Relaxed point defects in AlN (P63mc)

Each is one defect in a periodic cell, named by the atoms that it adds and removes. Nearby atoms may have rearranged, and its site needn't be the most stable one. Unless it was free, the lattice is the bulk crystal's, which may come from another functional.

One N vacancy (Al48N47, net moment 1 μB), relaxed in r2SCAN:
95
Lattice="0 0 9.9574 9.3208 5.3813 0 -9.3208 5.3813 0" pbc="T T T"
Al -4.661 4.485 0.004
Al 4.661 4.485 0.004
Al -3.107 7.175 0.006
Al 0 7.174 0.004
Al 3.107 7.175 0.006
N -3.07 1.793 1.903
N 3.07 1.793 1.903
N -7.785 4.517 1.903
N -4.66 4.484 1.904
N -1.534 4.453 1.903
N 1.534 4.453 1.903
N 4.66 4.484 1.904
N 7.785 4.517 1.903
N -3.107 7.175 1.906
N 0 7.176 1.904
N 3.107 7.175 1.906
Al -1.499 0.928 2.529
Al 1.499 0.928 2.529
Al 0 3.525 2.529
Al -6.221 3.598 2.491
Al -3.104 3.586 2.494
Al 3.104 3.586 2.494
Al 6.221 3.598 2.491
Al -4.673 6.279 2.491
Al -1.548 6.267 2.491
Al 1.548 6.267 2.491
Al 4.673 6.279 2.491
Al 0 8.973 2.494
N -3.11 3.59 4.391
N 0 3.619 4.428
N 3.11 3.59 4.391
N -7.74 6.263 4.428
N -4.657 6.279 4.388
N -1.556 6.281 4.388
N 1.556 6.281 4.388
N 4.657 6.279 4.388
N 7.74 6.263 4.428
N -3.108 8.965 4.388
N 0 8.965 4.391
N 3.108 8.965 4.388
Al 0 1.794 4.929
Al -4.664 4.487 4.982
Al -1.564 4.495 4.988
Al 1.564 4.495 4.988
Al 4.664 4.487 4.982
Al -6.2 7.179 4.988
Al -3.107 7.175 4.981
Al 0 7.17 4.982
Al 3.107 7.175 4.981
Al 6.2 7.179 4.988
Al -1.557 9.852 4.988
Al 1.557 9.852 4.988
N -3.118 1.802 6.879
N 0 1.794 6.853
N 3.118 1.802 6.879
N -4.666 4.488 6.884
N -1.566 4.49 6.879
N 1.566 4.49 6.879
N 4.666 4.488 6.884
N -3.107 7.175 6.884
N 0 7.169 6.884
N 3.107 7.175 6.884
N -1.552 9.852 6.879
N 1.552 9.852 6.879
Al 0 3.592 7.428
Al -7.764 6.276 7.428
Al 7.764 6.276 7.428
Al -3.112 3.591 7.473
Al 3.112 3.591 7.473
Al -4.661 6.28 7.477
Al -1.555 6.277 7.477
Al 1.555 6.277 7.477
Al 4.661 6.28 7.477
Al -3.105 8.968 7.477
Al 0 8.963 7.473
Al 3.105 8.968 7.477
N 0 3.603 9.321
N -7.754 6.27 9.321
N 7.754 6.27 9.321
N -3.108 3.588 9.372
N 3.108 3.588 9.372
N -4.663 6.281 9.379
N -1.555 6.275 9.379
N 1.555 6.275 9.379
N 4.663 6.281 9.379
N -3.103 8.97 9.379
N 0 8.967 9.372
N 3.103 8.97 9.379
Al 0 1.794 9.865
Al -3.093 1.793 9.954
Al 3.093 1.793 9.954
Al -7.773 4.497 9.954
Al -1.545 4.473 9.954
Al 1.545 4.473 9.954
Al 7.773 4.497 9.954
